Relaxed structures from a DFT study of Mo on Al's site at the 1/2⟨110⟩ edge dislocation in Al (Fm-3m)

They can include metastable forms and reference structures, such as a clean host or a free molecule. Learned potentials proposed many of the starting structures, and made any amorphous part.

The defect in the dipole's cell (Al743Mo), relaxed in PBEsol with the first 502 atoms held:
744
Lattice="44.2214 0 0 0.0733 27.8419 2.4589 0 0 9.8355" pbc="T T T"
Al 5.705 1.381 0.748
Al 17.616 1.38 0.744
Al 8.663 1.494 0.717
Al 11.652 1.538 0.703
Al 14.649 1.497 0.713
Al 35.269 0.74 0.849
Al 29.39 0.795 0.841
Al 38.201 0.826 0.834
Al 26.454 0.918 0.82
Al 41.128 0.952 0.814
Al 23.516 1.069 0.798
Al 44.054 1.094 0.795
Al 2.763 1.239 0.775
Al 20.571 1.227 0.774
Al 29.549 7.71 0.784
Al 26.724 7.805 0.781
Al 23.913 7.932 0.781
Al 43.688 7.966 0.775
Al 2.254 8.104 0.787
Al 21.132 8.079 0.795
Al 18.395 8.247 0.841
Al 4.997 8.258 0.827
Al 32.329 0.727 0.852
Al 7.69 8.405 0.917
Al 15.707 8.394 0.939
Al 10.361 8.413 1.019
Al 13.035 8.398 1.031
Al 7.086 3.719 1.524
Al 16.238 3.718 1.517
Al 10.112 3.793 1.476
Al 13.195 3.79 1.47
Al 33.798 3.027 1.644
Al 27.994 3.139 1.628
Al 30.898 3.052 1.641
Al 36.697 3.073 1.636
Al 39.597 3.172 1.621
Al 25.085 3.265 1.61
Al 42.499 3.298 1.605
Al 1.188 3.435 1.587
Al 22.164 3.411 1.589
Al 4.118 3.578 1.564
Al 19.221 3.568 1.561
Al 25.406 10.202 1.598
Al 22.637 10.352 1.61
Al 3.505 10.539 1.625
Al 19.889 10.521 1.634
Al 22.864 17.443 1.628
Al 20.097 17.596 1.641
Al 6.101 17.719 1.649
Al 17.312 17.719 1.646
Al 8.904 17.8 1.65
Al 11.71 17.828 1.65
Al 14.514 17.8 1.649
Al 6.241 10.697 1.658
Al 17.155 10.689 1.668
Al 8.977 10.79 1.696
Al 11.7 10.8 1.716
Al 14.421 10.78 1.704
Al 11.655 6.036 2.095
Al 8.524 6.027 2.199
Al 14.783 6.018 2.173
Al 5.454 5.922 2.335
Al 17.883 5.912 2.322
Al 32.364 5.342 2.441
Al 29.497 5.393 2.436
Al 35.23 5.352 2.439
Al 38.097 5.42 2.431
Al 26.625 5.492 2.425
Al 40.967 5.527 2.42
Al 23.745 5.62 2.411
Al 43.842 5.652 2.407
Al 2.512 5.784 2.388
Al 20.845 5.761 2.386
Al 24.095 12.63 2.425
Al 21.346 12.799 2.448
Al 24.37 19.717 2.442
Al 1.468 26.739 2.443
Al 22.008 26.727 2.445
Al 4.394 26.88 2.424
Al 19.069 26.879 2.423
Al 7.321 27.003 2.404
Al 16.133 27.007 2.401
Al 4.802 12.976 2.467
Al 18.598 12.964 2.473
Al 7.563 13.094 2.491
Al 10.326 13.146 2.512
Al 13.083 13.143 2.515
Al 15.841 13.085 2.497
Al 21.592 19.866 2.459
Al 4.633 19.992 2.464
Al 18.784 19.995 2.46
Al 7.463 20.091 2.46
Al 10.297 20.148 2.455
Al 13.13 20.15 2.454
Al 15.961 20.096 2.456
Al 27.911 26.417 2.5
Al 24.955 26.569 2.469
Al 42.76 26.595 2.463
Al 22.045 1.147 3.245
Al 1.297 1.166 3.244
Al 4.233 1.311 3.221
Al 19.095 1.305 3.219
Al 7.181 1.444 3.191
Al 16.135 1.446 3.186
Al 10.153 1.526 3.166
Al 13.155 1.528 3.164
Al 28.135 7.753 3.241
Al 25.316 7.866 3.239
Al 0.865 8.034 3.237
Al 22.517 8.003 3.244
Al 33.799 0.723 3.311
Al 30.859 0.752 3.307
Al 36.736 0.776 3.302
Al 27.922 0.852 3.29
Al 39.665 0.886 3.283
Al 24.986 0.992 3.268
Al 42.591 1.023 3.263
Al 3.632 8.179 3.261
Al 19.757 8.16 3.271
Al 6.349 8.34 3.325
Al 17.047 8.333 3.343
Al 22.78 15.08 3.26
Al 20.027 15.244 3.281
Al 6.145 15.385 3.292
Al 17.263 15.379 3.293
Al 8.927 15.467 3.3
Al 11.709 15.494 3.305
Al 14.488 15.464 3.302
Al 26.151 21.96 3.344
Al 23.22 22.108 3.301
Al 3.112 22.243 3.283
Al 20.329 22.245 3.282
Al 5.983 22.359 3.272
Al 8.851 22.444 3.263
Al 14.583 22.448 3.261
Al 17.453 22.364 3.269
Al 11.717 22.477 3.258
Al 9.027 8.428 3.433
Al 11.697 8.394 3.499
Al 14.37 8.41 3.452
Al 11.652 3.796 3.923
Al 2.65 3.506 4.036
Al 20.697 3.488 4.035
Al 17.735 3.647 4
Al 5.596 3.651 4.005
Al 8.59 3.769 3.958
Al 14.726 3.768 3.95
Al 32.348 3.03 4.102
Al 35.247 3.042 4.1
Al 29.447 3.089 4.094
Al 38.147 3.118 4.088
Al 26.541 3.199 4.078
Al 41.047 3.233 4.072
Al 23.627 3.337 4.059
Al 43.952 3.366 4.055
Al 26.798 10.138 4.054
Al 24.019 10.274 4.062
Al 21.261 10.434 4.079
Al 2.13 10.458 4.072
Al 4.874 10.62 4.099
Al 18.521 10.609 4.109
Al 15.787 10.747 4.146
Al 7.609 10.757 4.136
Al 24.239 17.359 4.075
Al 21.483 17.522 4.095
Al 4.702 17.663 4.107
Al 18.706 17.662 4.103
Al 7.502 17.765 4.108
Al 10.307 17.821 4.109
Al 13.113 17.821 4.108
Al 15.914 17.766 4.107
Al 24.828 24.307 4.126
Al 1.567 24.467 4.101
Al 21.895 24.46 4.102
Al 4.472 24.598 4.084
Al 18.979 24.6 4.082
Al 7.372 24.71 4.068
Al 16.072 24.715 4.065
Al 10.271 24.779 4.057
Al 13.17 24.782 4.056
Al 10.341 10.801 4.169
Al 13.059 10.794 4.173
Al 10.096 6.039 4.586
Al 13.213 6.032 4.57
Al 6.968 5.985 4.738
Al 16.353 5.978 4.715
Al 19.376 5.836 4.822
Al 3.973 5.853 4.828
Al 11.724 27.094 4.846
Al 33.797 5.339 4.899
Al 28.062 5.438 4.89
Al 30.931 5.361 4.898
Al 36.663 5.38 4.894
Al 39.532 5.47 4.885
Al 25.187 5.554 4.878
Al 42.403 5.588 4.873
Al 1.063 5.718 4.858
Al 22.299 5.689 4.859
Al 25.473 12.552 4.875
Al 22.72 12.714 4.894
Al 3.424 12.899 4.914
Al 19.973 12.884 4.919
Al 6.181 13.042 4.938
Al 17.221 13.032 4.944
Al 22.986 19.793 4.912
Al 20.191 19.933 4.919
Al 6.047 20.046 4.921
Al 17.374 20.05 4.917
Al 8.88 20.126 4.916
Al 14.546 20.129 4.914
Al 11.713 20.156 4.913
Al 26.432 26.49 4.943
Al 23.481 26.648 4.915
Al 44.226 26.667 4.911
Al 2.931 26.811 4.892
Al 20.538 26.804 4.893
Al 5.857 26.946 4.872
Al 17.601 26.947 4.871
Al 8.787 27.05 4.854
Al 14.664 27.054 4.852
Al 8.945 13.128 4.961
Al 14.462 13.121 4.967
Al 11.705 13.151 4.976
Al 29.393 26.355 4.975
Al 8.663 1.494 5.635
Al 11.652 1.538 5.621
Al 14.649 1.497 5.631
Al 26.454 0.919 5.738
Al 41.128 0.952 5.732
Al 23.516 1.069 5.716
Al 44.054 1.094 5.713
Al 2.763 1.239 5.692
Al 20.571 1.227 5.692
Al 5.705 1.381 5.666
Al 17.616 1.38 5.662
Al 29.549 7.71 5.702
Al 26.724 7.805 5.698
Al 23.913 7.932 5.698
Al 43.688 7.966 5.693
Al 2.254 8.104 5.704
Al 21.132 8.079 5.712
Al 4.997 8.258 5.745
Al 24.154 14.994 5.707
Al 21.405 15.164 5.73
Al 4.758 15.325 5.746
Al 18.647 15.317 5.747
Al 21.772 22.178 5.749
Al 4.548 22.304 5.736
Al 18.89 22.308 5.734
Al 7.418 22.407 5.726
Al 16.018 22.412 5.723
Al 10.284 22.468 5.719
Al 13.15 22.47 5.718
Al 32.329 0.727 5.77
Al 35.269 0.74 5.767
Al 29.39 0.795 5.759
Al 38.201 0.826 5.752
Al 18.395 8.247 5.759
Al 7.69 8.405 5.835
Al 7.536 15.433 5.756
Al 15.876 15.428 5.757
Al 10.318 15.488 5.762
Al 13.099 15.486 5.763
Al 24.678 22.036 5.776
Al 10.361 8.413 5.937
Al 13.035 8.397 5.948
Al 15.707 8.394 5.856
Al 7.086 3.719 6.442
Al 16.238 3.718 6.435
Al 10.112 3.792 6.393
Al 13.195 3.789 6.388
Al 27.994 3.139 6.546
Al 39.597 3.172 6.539
Al 25.085 3.265 6.528
Al 42.499 3.298 6.522
Al 1.188 3.435 6.505
Al 22.164 3.411 6.507
Al 4.118 3.578 6.481
Al 19.221 3.568 6.479
Al 25.406 10.202 6.516
Al 22.637 10.352 6.528
Al 3.505 10.539 6.543
Al 22.864 17.443 6.545
Al 20.435 24.532 6.55
Al 5.922 24.658 6.534
Al 17.525 24.662 6.532
Al 8.822 24.752 6.52
Al 11.72 24.79 6.514
Al 14.621 24.756 6.518
Al 33.798 3.027 6.561
Al 30.898 3.052 6.558
Al 36.697 3.073 6.554
Al 19.889 10.521 6.552
Al 6.241 10.697 6.576
Al 17.155 10.689 6.586
Al 8.977 10.79 6.614
Al 11.7 10.8 6.634
Al 14.421 10.78 6.622
Al 20.097 17.596 6.559
Al 6.101 17.719 6.567
Al 17.312 17.719 6.564
Al 8.904 17.8 6.567
Al 11.71 17.828 6.567
Al 14.514 17.8 6.566
Al 26.307 24.227 6.601
Al 23.359 24.385 6.572
Al 3.02 24.534 6.551
Al 11.655 6.036 7.013
Al 8.525 6.027 7.116
Al 14.782 6.018 7.09
Al 17.883 5.912 7.24
Al 38.097 5.42 7.349
Al 26.625 5.492 7.343
Al 40.967 5.527 7.338
Al 23.745 5.62 7.328
Al 43.842 5.652 7.325
Al 2.512 5.784 7.306
Al 20.845 5.761 7.304
Al 5.454 5.922 7.253
Al 24.095 12.63 7.343
Al 4.394 26.88 7.342
Al 19.069 26.879 7.341
Al 7.321 27.003 7.321
Al 16.133 27.007 7.319
Al 10.255 27.081 7.307
Al 13.195 27.084 7.307
Al 32.364 5.342 7.358
Al 29.497 5.393 7.354
Al 35.23 5.352 7.356
Al 21.346 12.799 7.365
Al 4.802 12.976 7.385
Al 18.598 12.964 7.391
Al 7.563 13.094 7.408
Al 10.326 13.146 7.43
Al 13.083 13.143 7.433
Al 15.841 13.085 7.415
Al 24.37 19.717 7.36
Al 21.592 19.866 7.376
Al 4.633 19.992 7.382
Al 18.784 19.995 7.377
Al 7.463 20.091 7.377
Al 10.297 20.148 7.373
Al 13.13 20.15 7.372
Al 15.961 20.096 7.374
Al 27.911 26.417 7.418
Al 24.955 26.569 7.387
Al 42.76 26.595 7.38
Al 1.468 26.739 7.361
Al 22.008 26.727 7.363
Al 4.233 1.311 8.139
Al 19.095 1.305 8.136
Al 7.181 1.444 8.108
Al 16.135 1.446 8.104
Al 10.153 1.526 8.083
Al 13.154 1.528 8.081
Al 33.799 0.723 8.229
Al 30.859 0.752 8.224
Al 36.736 0.776 8.219
Al 27.922 0.852 8.207
Al 39.665 0.886 8.2
Al 24.986 0.992 8.185
Al 42.591 1.023 8.18
Al 22.045 1.147 8.163
Al 1.297 1.166 8.161
Al 28.135 7.753 8.158
Al 25.316 7.866 8.156
Al 0.865 8.034 8.155
Al 22.518 8.003 8.161
Al 3.632 8.179 8.178
Al 19.757 8.159 8.188
Al 6.349 8.34 8.242
Al 22.78 15.08 8.178
Al 20.027 15.244 8.198
Al 6.145 15.385 8.21
Al 17.263 15.379 8.211
Al 8.927 15.467 8.218
Al 11.709 15.494 8.223
Al 14.488 15.464 8.22
Al 23.22 22.108 8.219
Al 3.112 22.243 8.201
Al 20.329 22.245 8.2
Al 5.983 22.359 8.19
Al 8.851 22.444 8.18
Al 14.583 22.448 8.178
Al 17.453 22.364 8.187
Al 11.717 22.477 8.176
Al 17.047 8.334 8.26
Al 26.151 21.96 8.262
Al 9.026 8.428 8.35
Al 11.697 8.394 8.416
Al 14.37 8.41 8.369
Al 11.652 3.796 8.841
Al 17.735 3.647 8.917
Al 5.597 3.651 8.922
Al 8.59 3.769 8.875
Al 14.726 3.768 8.867
Al 32.348 3.03 9.02
Al 35.247 3.042 9.017
Al 29.447 3.089 9.011
Al 38.147 3.118 9.005
Al 26.541 3.199 8.996
Al 41.047 3.233 8.989
Al 23.627 3.337 8.976
Al 43.952 3.366 8.972
Al 2.649 3.506 8.953
Al 20.697 3.488 8.953
Al 26.798 10.138 8.971
Al 24.019 10.274 8.979
Al 21.261 10.434 8.996
Al 2.13 10.458 8.99
Al 4.874 10.62 9.017
Al 18.522 10.609 9.026
Al 24.239 17.359 8.993
Al 21.483 17.522 9.012
Al 4.702 17.663 9.024
Al 18.706 17.662 9.021
Al 7.502 17.765 9.025
Al 10.307 17.821 9.026
Al 13.113 17.821 9.025
Al 15.914 17.766 9.024
Al 24.828 24.307 9.044
Al 1.567 24.467 9.018
Al 21.895 24.46 9.019
Al 4.472 24.598 9.001
Al 18.979 24.6 8.999
Al 7.372 24.71 8.985
Al 16.072 24.715 8.983
Al 10.271 24.779 8.975
Al 13.17 24.782 8.974
Al 15.787 10.747 9.063
Al 7.609 10.757 9.053
Al 10.341 10.801 9.086
Al 13.059 10.794 9.09
Al 10.095 6.039 9.503
Al 13.213 6.032 9.488
Al 16.352 5.978 9.631
Al 19.376 5.836 9.739
Al 3.973 5.853 9.745
Al 6.968 5.985 9.654
Al 33.797 5.339 9.816
Al 28.062 5.438 9.807
Al 30.931 5.361 9.815
Al 36.663 5.38 9.811
Al 39.532 5.47 9.802
Al 25.187 5.554 9.795
Al 42.403 5.588 9.79
Al 1.063 5.718 9.775
Al 22.299 5.689 9.777
Al 25.473 12.552 9.792
Al 22.72 12.714 9.812
Al 3.424 12.899 9.832
Al 19.973 12.884 9.837
Al 22.986 19.793 9.829
Al 20.191 19.933 9.836
Al 6.047 20.046 9.838
Al 17.374 20.05 9.834
Al 8.88 20.126 9.833
Al 14.546 20.129 9.831
Al 11.713 20.156 9.83
Al 23.481 26.648 9.833
Al 44.226 26.667 9.828
Al 2.931 26.811 9.81
Al 20.538 26.804 9.81
Al 5.857 26.946 9.79
Al 17.601 26.948 9.788
Al 8.787 27.05 9.771
Al 11.724 27.094 9.764
Al 14.664 27.054 9.77
Al 6.181 13.042 9.855
Al 17.221 13.032 9.861
Al 8.945 13.128 9.878
Al 14.462 13.122 9.884
Al 11.705 13.151 9.893
Al 29.393 26.355 9.893
Al 26.432 26.49 9.86
Al 24.154 14.994 10.624
Al 21.405 15.164 10.648
Al 7.418 22.407 10.643
Al 16.018 22.412 10.64
Al 10.284 22.468 10.636
Al 13.15 22.47 10.635
Al 4.758 15.325 10.664
Al 18.647 15.317 10.664
Al 7.536 15.433 10.673
Al 15.876 15.428 10.674
Al 10.318 15.488 10.68
Al 13.099 15.486 10.681
Al 24.677 22.036 10.693
Al 21.772 22.178 10.667
Al 4.548 22.304 10.654
Al 18.89 22.308 10.651
Al 17.525 24.662 11.449
Al 8.822 24.751 11.437
Al 11.72 24.79 11.431
Al 14.621 24.756 11.435
Al 26.307 24.227 11.519
Al 23.359 24.385 11.489
Al 3.02 24.534 11.468
Al 20.435 24.532 11.468
Al 5.922 24.658 11.452
Al 10.255 27.081 12.225
Al 13.195 27.084 12.224
Al 32.384 7.666 0.788
Al 35.218 7.674 0.79
Al 38.044 7.738 0.785
Al 40.872 7.843 0.778
Al 31.076 17.025 1.541
Al 33.805 16.995 1.545
Al 30.994 10.005 1.593
Al 33.804 9.993 1.598
Al 28.194 10.082 1.593
Al 36.603 10.061 1.597
Al 39.399 10.121 1.6
Al 42.196 10.236 1.598
Al 0.75 10.382 1.606
Mo 36.493 17.042 1.573
Al 28.339 17.106 1.571
Al 39.202 17.149 1.593
Al 25.608 17.27 1.603
Al 41.972 17.306 1.626
Al 0.519 17.456 1.641
Al 3.303 17.599 1.646
Al 32.45 19.416 2.201
Al 35.106 19.315 2.258
Al 29.78 19.409 2.277
Al 37.761 19.38 2.349
Al 32.396 12.314 2.405
Al 29.623 12.371 2.405
Al 35.187 12.373 2.409
Al 37.967 12.444 2.419
Al 26.854 12.481 2.41
Al 40.753 12.506 2.428
Al 43.511 12.659 2.434
Al 2.046 12.821 2.447
Al 27.094 19.545 2.387
Al 40.461 19.582 2.416
Al 43.234 19.728 2.457
Al 1.813 19.865 2.466
Al 30.89 26.303 2.529
Al 33.897 26.269 2.53
Al 36.867 26.33 2.513
Al 39.819 26.451 2.483
Al 30.965 7.678 3.245
Al 33.798 7.658 3.249
Al 36.632 7.699 3.243
Al 39.463 7.782 3.24
Al 42.283 7.902 3.234
Al 33.758 14.633 3.213
Al 31.02 14.67 3.206
Al 28.275 14.766 3.216
Al 36.55 14.76 3.181
Al 25.524 14.91 3.236
Al 39.344 14.778 3.251
Al 42.082 14.935 3.265
Al 0.607 15.103 3.271
Al 3.371 15.256 3.282
Al 41.559 21.976 3.316
Al 0.239 22.111 3.295
Al 38.603 21.832 3.368
Al 35.534 21.719 3.516
Al 29.21 21.821 3.466
Al 32.364 21.778 3.59
Al 32.435 16.988 3.996
Al 35.152 17.017 3.961
Al 29.709 17.055 4.011
Al 37.855 17.081 3.991
Al 26.974 17.184 4.047
Al 29.591 10.036 4.054
Al 32.397 9.989 4.056
Al 35.203 9.999 4.051
Al 38.004 10.064 4.051
Al 40.803 10.172 4.059
Al 43.588 10.306 4.063
Al 40.59 17.205 4.065
Al 43.353 17.381 4.091
Al 1.908 17.529 4.103
Al 39.935 24.182 4.137
Al 42.877 24.326 4.116
Al 30.821 24.036 4.212
Al 33.931 23.996 4.22
Al 36.958 24.047 4.182
Al 27.797 24.147 4.162
Al 31.12 19.399 4.683
Al 33.787 19.392 4.67
Al 36.444 19.385 4.843
Al 28.444 19.461 4.795
Al 31.005 12.333 4.868
Al 33.79 12.311 4.869
Al 28.234 12.419 4.867
Al 36.577 12.354 4.862
Al 39.364 12.444 4.883
Al 42.135 12.578 4.893
Al 0.671 12.738 4.899
Al 39.107 19.488 4.855
Al 25.739 19.633 4.88
Al 41.839 19.645 4.893
Al 0.409 19.797 4.922
Al 3.22 19.931 4.924
Al 41.293 26.524 4.93
Al 32.393 26.27 4.988
Al 35.386 26.293 4.984
Al 38.345 26.388 4.954
Al 35.168 14.677 5.622
Al 37.937 14.746 5.641
Al 32.383 7.662 5.707
Al 35.217 7.674 5.706
Al 38.048 7.738 5.702
Al 40.874 7.839 5.696
Al 29.653 14.715 5.67
Al 32.404 14.655 5.667
Al 26.898 14.831 5.684
Al 40.701 14.86 5.718
Al 43.449 15.021 5.727
Al 1.99 15.178 5.735
Al 1.679 22.178 5.747
Al 27.66 21.884 5.85
Al 40.096 21.912 5.782
Al 43.017 22.043 5.757
Al 37.073 21.798 5.928
Al 30.803 21.785 6.007
Al 33.941 21.754 6.041
Al 30.994 10.007 6.516
Al 33.801 9.985 6.518
Al 36.604 10.029 6.513
Al 28.194 10.083 6.514
Al 39.403 10.111 6.518
Al 42.196 10.238 6.52
Al 0.75 10.383 6.527
Al 31.072 17.028 6.461
Al 33.788 17.001 6.453
Al 36.513 17.024 6.484
Al 28.338 17.107 6.489
Al 39.242 17.146 6.523
Al 25.608 17.272 6.521
Al 41.98 17.303 6.543
Al 0.524 17.454 6.557
Al 3.304 17.598 6.564
Al 29.304 24.076 6.646
Al 38.457 24.122 6.613
Al 41.415 24.26 6.58
Al 0.116 24.397 6.564
Al 32.373 24.012 6.684
Al 35.448 24.014 6.67
Al 32.439 19.424 7.111
Al 35.107 19.348 7.225
Al 29.775 19.412 7.198
Al 32.405 12.325 7.325
Al 35.186 12.329 7.319
Al 29.625 12.379 7.325
Al 37.968 12.394 7.326
Al 26.853 12.481 7.328
Al 40.742 12.518 7.345
Al 37.785 19.422 7.331
Al 27.095 19.547 7.306
Al 40.493 19.594 7.337
Al 43.509 12.667 7.354
Al 2.046 12.821 7.364
Al 43.244 19.731 7.372
Al 1.817 19.865 7.385
Al 30.887 26.303 7.442
Al 33.89 26.272 7.448
Al 36.868 26.331 7.429
Al 39.822 26.456 7.399
Al 31.054 14.693 8.128
Al 33.813 14.667 8.127
Al 36.553 14.682 8.078
Al 28.283 14.767 8.134
Al 30.966 7.679 8.163
Al 33.8 7.664 8.167
Al 36.632 7.698 8.163
Al 39.46 7.788 8.16
Al 42.282 7.902 8.153
Al 39.292 14.803 8.165
Al 25.527 14.909 8.154
Al 42.052 14.955 8.185
Al 0.601 15.102 8.191
Al 3.37 15.255 8.201
Al 41.575 21.992 8.223
Al 0.245 22.115 8.211
Al 38.626 21.87 8.283
Al 29.21 21.823 8.385
Al 32.368 21.778 8.52
Al 35.507 21.76 8.456
Al 32.444 17.035 8.917
Al 29.712 17.055 8.934
Al 29.595 10.04 8.972
Al 32.399 9.995 8.975
Al 35.206 10.006 8.976
Al 37.999 10.072 8.977
Al 40.798 10.178 8.978
Al 43.584 10.311 8.98
Al 35.16 16.994 8.975
Al 37.862 17.07 9.01
Al 26.975 17.181 8.963
Al 40.592 17.247 8.997
Al 43.353 17.379 9.013
Al 1.909 17.528 9.021
Al 42.882 24.332 9.031
Al 30.825 24.035 9.129
Al 33.921 24.008 9.144
Al 27.796 24.148 9.079
Al 36.962 24.052 9.098
Al 39.947 24.197 9.057
Al 31.091 19.42 9.603
Al 33.746 19.441 9.571
Al 36.448 19.313 9.73
Al 28.431 19.461 9.717
Al 31.017 12.345 9.779
Al 33.797 12.321 9.785
Al 28.238 12.423 9.782
Al 36.576 12.407 9.792
Al 39.352 12.458 9.802
Al 42.123 12.591 9.804
Al 0.667 12.742 9.816
Al 25.735 19.632 9.797
Al 39.146 19.553 9.769
Al 41.866 19.672 9.818
Al 0.415 19.797 9.841
Al 3.223 19.93 9.842
Al 32.385 26.277 9.908
Al 35.385 26.291 9.904
Al 38.347 26.389 9.874
Al 41.296 26.527 9.851
Al 29.661 14.719 10.582
Al 32.429 14.667 10.582
Al 35.19 14.725 10.599
Al 26.901 14.831 10.602
Al 37.913 14.798 10.619
Al 40.676 14.872 10.635
Al 43.443 15.025 10.642
Al 1.987 15.179 10.654
Al 40.118 21.935 10.713
Al 43.02 22.052 10.677
Al 1.677 22.177 10.666
Al 37.102 21.747 10.796
Al 27.657 21.887 10.768
Al 30.788 21.795 10.93
Al 33.947 21.756 10.979
Al 38.45 24.104 11.535
Al 41.417 24.262 11.507
Al 0.116 24.397 11.485
Al 32.372 24.014 11.602
Al 35.468 23.991 11.579
Al 29.302 24.081 11.562
